Relaxed structures from a DFT study of an N dangling bond (backed by two Si) near the interface of Si3N4 on Si(111)

They can include metastable forms and reference structures, such as a clean host or a free molecule. Learned potentials proposed many of the starting structures, and made any amorphous part.

A periodic cell (H49N166Si344, net moment 1 μB), relaxed in HSE06:
559
Lattice="11.5491 13.3358 0 -11.5491 13.3358 0 -0.9832 0.6514 26.3475" pbc="T T T"
Si -4.114 19.839 0.45
Si 1.606 3.39 0.485
Si -4.114 6.504 0.457
Si -0.404 6.687 0.475
Si 1.61 16.724 0.495
Si -0.402 20.022 0.464
Si 3.61 6.936 0.57
Si 3.613 20.26 0.565
Si -5.86 10.207 0.712
Si 1.778 10.191 0.658
Si 5.688 10.204 0.713
Si 11.225 13.648 0.732
Si -0.328 13.654 0.727
Si -6.277 16.944 0.686
Si 5.283 16.935 0.706
Si 1.783 23.52 0.651
Si -8.057 13.528 0.768
Si 3.49 13.525 0.773
Si -2.231 10.238 0.926
Si -2.227 23.571 0.927
Si -2.202 3.384 0.995
Si -2.205 16.726 0.993
Si -4.065 13.533 1.145
Si 1.646 5.689 1.187
Si 7.488 13.52 1.151
Si 1.646 19.023 1.184
Si -0.233 9.003 1.261
Si -0.229 22.336 1.256
Si -4.072 8.851 1.391
Si 7.478 8.85 1.389
Si -7.863 9.102 1.451
Si 3.682 9.11 1.458
Si -9.97 12.398 1.491
Si -6.081 12.407 1.544
Si 1.573 12.403 1.495
Si 5.467 12.403 1.547
Si -6.105 19.102 1.519
Si 5.446 19.099 1.526
Si -2.22 5.664 1.594
Si -8.062 15.726 1.562
Si 3.488 15.723 1.569
Si -4.292 15.826 1.601
Si 7.265 15.813 1.607
Si -2.218 19.004 1.59
Si -0.221 2.413 1.715
Si -0.225 15.751 1.715
Si -2.12 12.428 1.792
Si 9.434 12.422 1.8
Si 1.671 5.694 3.668
Si -0.224 9.019 3.716
Si 1.671 19.029 3.667
Si -0.222 22.353 3.713
Si -4.099 8.984 3.792
Si 7.45 8.984 3.791
Si 3.636 9.061 3.817
Si 3.638 22.393 3.812
Si -2.196 5.715 3.932
Si -9.916 12.399 3.863
Si -6.063 12.414 3.885
Si 1.631 12.401 3.866
Si 5.486 12.412 3.888
Si -7.992 15.731 3.909
Si 3.558 15.728 3.914
Si -4.163 15.764 3.939
Si 7.389 15.759 3.945
Si -6.036 19.09 3.883
Si -2.195 19.054 3.929
Si 5.513 19.087 3.889
Si -0.242 2.386 4.024
Si -0.244 15.722 4.024
Si -2.123 12.396 4.074
Si 9.428 12.393 4.08
Si 1.694 7.91 4.535
Si 1.696 21.244 4.534
Si 3.571 4.625 4.632
Si -2.147 7.953 4.62
Si -7.974 11.275 4.611
Si -4.124 11.252 4.597
Si 3.573 11.278 4.615
Si 7.425 11.251 4.599
Si 3.569 17.96 4.633
Si -2.146 21.29 4.619
Si -0.229 4.633 4.654
Si -6.023 7.959 4.676
Si 5.526 7.96 4.676
Si -0.216 11.214 4.684
Si -9.875 14.597 4.743
Si -6.062 14.63 4.705
Si -2.218 14.646 4.745
Si 1.672 14.598 4.746
Si 5.488 14.627 4.709
Si 9.335 14.644 4.748
Si -4.129 17.969 4.713
Si -0.23 17.97 4.652
Si 7.42 17.965 4.715
Si -0.212 24.548 4.684
Si 1.692 7.912 6.929
Si 1.693 21.247 6.928
Si -0.256 4.612 7.02
Si -2.171 7.943 6.984
Si -6.034 7.958 7.029
Si 5.515 7.959 7.028
Si -7.959 11.278 6.955
Si -4.138 11.28 6.971
Si -0.236 11.274 7.023
Si 3.589 11.279 6.958
Si 7.411 11.28 6.973
Si -7.961 17.94 7.02
Si -0.256 17.948 7.018
Si 3.587 17.94 7.021
Si -2.17 21.28 6.984
Si -0.234 24.608 7.023
Si -4.108 4.619 7.058
Si -9.872 14.611 7.088
Si -6.038 14.628 7.056
Si -2.213 14.623 7.093
Si 1.676 14.612 7.09
Si 5.511 14.626 7.059
Si 9.338 14.622 7.095
Si -4.108 17.956 7.056
Si 1.689 10.146 7.718
Si -2.197 10.178 7.711
Si -2.196 23.514 7.711
Si 1.691 23.481 7.717
Si -4.111 6.845 7.792
Si -0.234 6.83 7.76
Si 3.604 6.813 7.801
Si -6.05 10.189 7.798
Si 5.498 10.189 7.799
Si -11.81 13.515 7.84
Si -7.939 13.473 7.798
Si -0.263 13.516 7.841
Si 3.609 13.474 7.801
Si 3.604 20.149 7.801
Si -4.111 20.181 7.791
Si -0.234 20.166 7.758
Si -2.189 3.501 7.866
Si 1.656 3.514 7.85
Si -4.143 13.492 7.863
Si 7.407 13.491 7.865
Si -2.189 16.838 7.864
Si -6.018 16.851 7.86
Si 1.655 16.85 7.851
Si 5.53 16.851 7.862
Si -2.201 10.18 10.034
Si 1.686 10.179 10.041
Si -2.201 23.516 10.033
Si 1.687 23.514 10.04
Si -4.134 6.829 10.141
Si -0.234 6.818 10.107
Si -7.921 13.465 10.131
Si 3.627 13.465 10.133
Si -4.134 20.166 10.14
Si -0.234 20.154 10.106
Si -2.204 3.477 10.243
Si 1.645 3.519 10.228
Si 3.624 6.785 10.171
Si -6.055 10.189 10.162
Si 5.494 10.189 10.163
Si -11.805 13.552 10.211
Si -0.257 13.552 10.212
Si -5.982 16.847 10.247
Si -2.204 16.813 10.242
Si 5.566 16.847 10.248
Si 1.644 16.855 10.229
Si 3.623 20.121 10.17
Si -4.15 13.484 10.258
Si 7.399 13.483 10.259
Si -0.254 9.077 10.715
Si -0.254 22.414 10.714
Si 3.557 9.025 10.836
Si -4.104 9.066 10.838
Si -7.938 15.696 10.834
Si 3.61 15.696 10.836
Si -4.104 22.402 10.836
Si 3.558 22.361 10.836
Si -2.194 5.738 10.871
Si -9.856 12.394 10.875
Si -2.176 12.368 10.883
Si 1.691 12.395 10.877
Si 9.373 12.368 10.882
Si -2.193 19.074 10.87
Si 1.682 5.755 11.012
Si 1.682 19.092 11.012
Si -0.277 2.442 11.121
Si -6.077 12.363 11.111
Si 5.472 12.363 11.112
Si -0.278 15.778 11.122
Si -6 19.061 11.107
Si 5.548 19.061 11.108
Si -4.103 15.684 11.163
Si 7.445 15.684 11.164
Si -0.286 9.08 13.003
Si -0.286 22.418 13.001
Si -7.943 15.693 13.132
Si 3.604 15.693 13.133
Si 3.469 22.383 13.15
Si -2.198 5.801 13.19
Si 3.469 9.046 13.15
Si -4.156 9.082 13.156
Si -2.172 12.344 13.205
Si 9.377 12.345 13.204
Si -9.882 12.453 13.212
Si 1.666 12.453 13.214
Si -2.197 19.138 13.189
Si -4.156 22.418 13.154
Si 1.771 5.805 13.401
Si 1.771 19.142 13.4
Si -6.152 12.322 13.548
Si 5.396 12.322 13.55
Si -0.298 2.569 13.559
Si -4.08 15.64 13.64
Si 7.468 15.641 13.641
Si -0.299 15.906 13.561
Si -5.954 19.073 13.554
Si 5.593 19.073 13.554
Si -2.189 8.043 13.876
Si -0.202 11.253 13.89
Si -2.189 21.379 13.874
Si -0.202 24.591 13.887
Si -6.119 8.095 13.999
Si 5.431 8.095 13.998
Si -4.103 11.249 14.012
Si 7.446 11.25 14.012
Si -9.878 14.704 14.03
Si 1.669 14.704 14.032
Si 1.522 8.063 14.073
Si -7.903 17.819 14.09
Si 3.644 17.82 14.09
Si 1.522 21.401 14.072
Si -0.257 5.032 14.204
Si -8.162 11.123 14.172
Si 3.386 11.122 14.172
Si -0.256 18.37 14.205
Si -3.917 4.653 14.338
Si -2.016 14.397 14.299
Si 9.532 14.399 14.296
Si -6.226 14.554 14.338
Si 5.321 14.554 14.34
Si -3.912 17.987 14.337
H -3.921 11.055 15.482
H 7.628 11.055 15.482
N -1.876 8.216 15.594
N -6.165 8.708 15.618
N 5.386 8.709 15.617
N 0.146 11.22 15.628
N -1.876 21.553 15.592
N 0.146 24.56 15.625
N -9.58 14.785 15.735
N 1.965 14.786 15.738
N -8.009 17.216 15.692
N 3.536 17.217 15.693
N -0.551 5.87 15.816
N 1.03 8.43 15.793
N -8.55 10.455 15.812
N 2.998 10.452 15.812
H -4.434 15.463 15.801
H 7.108 15.473 15.803
N -0.548 19.207 15.816
N 1.031 21.77 15.791
N -1.707 13.577 15.858
N 9.842 13.58 15.855
N -3.459 4.798 16.031
H -2.183 9.11 15.965
N -3.45 18.127 16.029
H -2.183 22.446 15.963
N -6.756 14.573 16.067
N 4.788 14.574 16.069
H -5.403 8.377 16.204
H 6.149 8.381 16.202
Si -0.428 7.613 16.31
Si 1.326 10.104 16.319
Si -8.195 15.578 16.308
Si 3.35 15.58 16.31
Si -0.427 20.951 16.308
Si 1.327 23.444 16.317
H -10.01 14.121 16.383
H 1.537 14.121 16.385
Si -1.837 5.009 16.638
Si -7.247 9.576 16.628
Si 4.303 9.575 16.626
Si -1.83 18.342 16.641
H -0.298 3.187 16.675
Si -0.586 12.392 16.663
H -0.285 16.525 16.679
Si -0.585 25.732 16.661
N -4.373 15.567 16.811
N 7.168 15.577 16.813
N -1.272 3.392 16.857
N -1.258 16.728 16.864
Si -2.784 13.363 17.203
Si 8.763 13.364 17.198
N -4.503 13.007 17.275
N 7.043 13.011 17.272
Si -4.43 17.263 17.259
Si 7.109 17.271 17.262
Si -7.508 17.722 17.282
Si 4.033 17.728 17.282
Si -5.597 14.483 17.379
Si 5.948 14.487 17.379
H 3.242 7.625 17.513
H -3.363 7.896 17.538
N -5.903 17.935 17.503
N 5.637 17.943 17.508
H 3.237 20.964 17.513
H -3.361 21.231 17.536
H -8.028 12.419 17.577
H 3.515 12.422 17.58
H 2.016 5.425 17.683
N -6.326 10.569 17.683
N 5.222 10.57 17.68
N -1.88 11.907 17.67
N 0.649 13.048 17.732
N -10.899 13.053 17.73
H 2.006 18.768 17.675
N -1.88 25.247 17.667
N 3.67 8.504 17.79
N 3.667 21.842 17.791
N -8.277 16.205 17.89
N 3.265 16.21 17.892
N 2.955 5.523 18.046
N -0.704 8.153 18.044
N 0.996 10.394 18.022
Si -4.932 11.502 18.044
Si 6.615 11.505 18.041
N 2.945 18.864 18.041
N -0.704 21.496 18.04
N 0.994 23.737 18.018
N -1.984 5.817 18.152
H -11.246 13.88 18.208
H 0.301 13.874 18.212
N -1.979 19.154 18.153
Si -1.907 2.715 18.287
Si -1.894 16.047 18.292
Si -2.273 7.443 18.394
N -2.154 14.373 18.439
N 9.386 14.377 18.433
Si -2.27 20.781 18.392
N -3.694 10.359 18.535
N 7.854 10.364 18.531
N -8.326 12.152 18.508
N 3.219 12.15 18.51
N -3.373 3.615 18.644
N -3.363 16.947 18.64
Si -9.991 11.934 18.708
Si 1.555 11.928 18.71
H -1.511 5.371 18.928
H -1.506 18.711 18.931
Si 0.093 9.332 19.039
N -6.409 14.762 19.015
N 5.133 14.766 19.017
Si 0.091 22.676 19.036
Si -2.301 11.212 19.143
Si -2.303 24.553 19.14
H 0.147 3.515 19.16
Si -7.093 11.154 19.18
Si 4.455 11.153 19.177
H 0.151 16.854 19.168
Si -7.108 8.382 19.301
Si 4.447 8.381 19.298
N -0.602 2.895 19.433
N -5.417 8.112 19.376
N -0.589 16.222 19.44
N -5.411 21.451 19.374
N -5.658 12.06 19.488
N 5.887 12.064 19.484
H -4.211 14.413 19.542
H 7.328 14.416 19.539
Si -7.774 15.888 19.452
Si 3.769 15.892 19.453
Si -4.201 9.251 19.679
Si -4.196 22.59 19.677
Si 3.108 5.566 19.755
Si 3.085 18.913 19.75
Si -2.854 14.001 19.947
Si 8.686 14.005 19.94
H -9.895 15.059 19.915
H 1.644 15.08 19.925
N -3.071 7.777 19.994
N -1.197 10.149 20.007
N -3.065 21.118 19.991
N -1.2 23.493 20.004
N 3.719 7.125 20.147
N 3.711 20.462 20.15
Si -3.755 4.177 20.179
Si -5.96 13.578 20.172
Si 5.581 13.579 20.169
Si -3.748 17.511 20.172
N -4.938 5.414 20.297
N -7.422 9.812 20.266
N 4.13 9.811 20.263
N -2.949 12.324 20.319
N 8.595 12.33 20.315
N -7.463 17.488 20.269
N 4.07 17.496 20.275
N -4.927 18.751 20.292
N 1.189 8.985 20.356
N -10.035 11.963 20.441
N 1.51 11.954 20.445
N 1.187 22.335 20.351
Si -4.716 7.013 20.476
N -9.099 15.317 20.491
N 2.449 15.315 20.498
N 1.534 19.441 20.54
Si -4.708 20.351 20.472
N 1.563 6.087 20.564
Si 2.218 7.68 20.836
H -2.468 7.885 20.814
Si 2.206 21.024 20.831
H -2.459 21.223 20.81
N -2.261 4.531 20.939
N -2.255 17.857 20.934
Si -1.18 3.156 21.003
Si -1.17 16.489 21.011
N -4.343 9.929 21.216
N 7.214 9.935 21.214
N -2.371 15.148 21.159
N 9.167 15.154 21.151
N -4.765 16.572 21.224
N 6.778 16.575 21.236
Si -6.027 17.749 21.225
Si 5.511 17.748 21.227
N 4.374 12.949 21.266
N -7.168 12.955 21.269
Si 1.365 10.475 21.372
Si 1.366 23.82 21.368
Si -8.774 12.511 21.617
Si 2.77 12.504 21.619
N -4.969 13.988 21.566
N 6.569 13.99 21.564
Si -3.802 11.541 21.712
Si 7.748 11.547 21.711
N 0.33 3.902 21.787
Si -1.328 10.088 21.784
N 0.34 17.248 21.791
Si -1.331 23.436 21.782
Si 0.684 5.557 21.914
Si 0.67 18.908 21.907
Si -7.78 9.648 22.032
Si 3.782 9.648 22.028
Si -3.932 15.298 21.971
Si 7.611 15.294 21.972
N -5.015 7.351 22.148
N -5.004 20.692 22.144
Si -9.472 15.297 22.203
Si 2.082 15.295 22.21
N -8.805 10.935 22.334
N 2.745 10.926 22.335
N 2.742 8.256 22.377
N 2.725 21.599 22.378
Si -2.12 5.02 22.538
Si -4.947 8.974 22.544
N 0.154 10.424 22.522
Si -2.11 18.373 22.524
N -0.833 19.542 22.526
Si -4.934 22.313 22.543
N 0.153 23.77 22.516
N -0.816 6.169 22.576
N -2.422 11.15 22.597
Si -6.049 13.142 22.573
Si 5.493 13.135 22.569
N -2.42 24.503 22.599
N -1.925 8.68 22.757
N -9.115 13.678 22.765
N 2.431 13.674 22.767
N -1.932 22.034 22.756
N -6.344 18.326 22.862
N 5.197 18.317 22.876
N -5.009 11.891 23.003
N 6.54 11.893 23.003
N -6.467 9.554 23.062
N 5.092 9.555 23.057
H 2.607 18.822 23.114
N -10.95 15.238 23.187
N 0.61 15.257 23.192
N -8.223 16.03 23.242
N -3.484 5.511 23.33
N 1.687 5.918 23.273
N 3.34 16.025 23.255
N -3.479 18.85 23.321
N 1.688 19.222 23.287
N -1.611 3.584 23.392
Si -5.084 6.109 23.394
N -1.593 16.946 23.4
Si -5.081 19.445 23.384
Si 0.084 3.497 23.478
Si 0.105 16.86 23.491
Si -1.052 7.471 23.672
N 7.809 15.228 23.67
N -3.741 15.255 23.669
Si -1.063 20.812 23.653
Si 1.99 7.563 23.776
Si -2.64 9.907 23.785
Si 1.974 20.88 23.775
Si -2.637 23.259 23.787
N -6.578 13.917 24.011
N 4.966 13.901 24.013
Si -8.244 14.422 24.021
Si 3.301 14.41 24.029
Si -7.189 17.22 23.982
Si 4.402 17.183 24.008
N -4.26 9.529 24.075
Si -5.597 10.655 24.067
Si 5.954 10.655 24.067
N 0.427 21.545 24.136
N -4.254 22.872 24.077
N 0.434 8.212 24.157
Si 0.188 9.947 24.186
Si 0.191 23.28 24.174
Si -2.428 2.656 24.592
Si -5.2 14.895 24.559
Si 6.358 14.854 24.563
Si -2.423 16.01 24.587
N -1.383 10.158 24.91
Si -10.954 15.046 24.897
Si 0.593 15.049 24.9
N -5.97 16.348 24.861
N 5.605 16.313 24.884
N -1.375 23.501 24.908
Si -3.189 5.702 25.013
H 3.926 7.913 24.98
H -9.526 11.195 24.963
H 2.013 11.208 24.969
Si -3.187 19.041 25.002
H 3.897 21.326 24.966
N 0.624 3.497 25.147
N -1.861 6.874 25.144
N -1.861 20.212 25.132
N -4.809 6.451 25.158
N 2.959 7.686 25.182
H 4.953 12.249 25.216
H -6.587 12.255 25.218
N 0.636 16.826 25.164
H -5.29 17.028 25.196
H 6.29 16.985 25.224
N -4.808 19.787 25.15
N 2.965 20.984 25.172
H 3.284 5.537 25.306
N 1.121 10.844 25.273
H -1.43 11.087 25.309
H 3.388 18.905 25.322
N 1.131 24.165 25.266
H -1.413 24.429 25.31
N -1.191 1.47 25.356
N 5.073 11.249 25.38
N -6.473 11.254 25.38
N -9.381 14.336 25.38
N 2.165 14.328 25.384
N -1.193 14.81 25.351
N -7.697 18.04 25.384
N 3.885 18.027 25.395
N -3.002 4.032 25.595
H 7.661 13.315 25.612
H -3.89 13.359 25.597
N -2.999 17.377 25.595
H -3.406 11.273 25.835
H 8.148 11.273 25.837
N -4.479 14.136 25.864
N 7.074 14.097 25.868
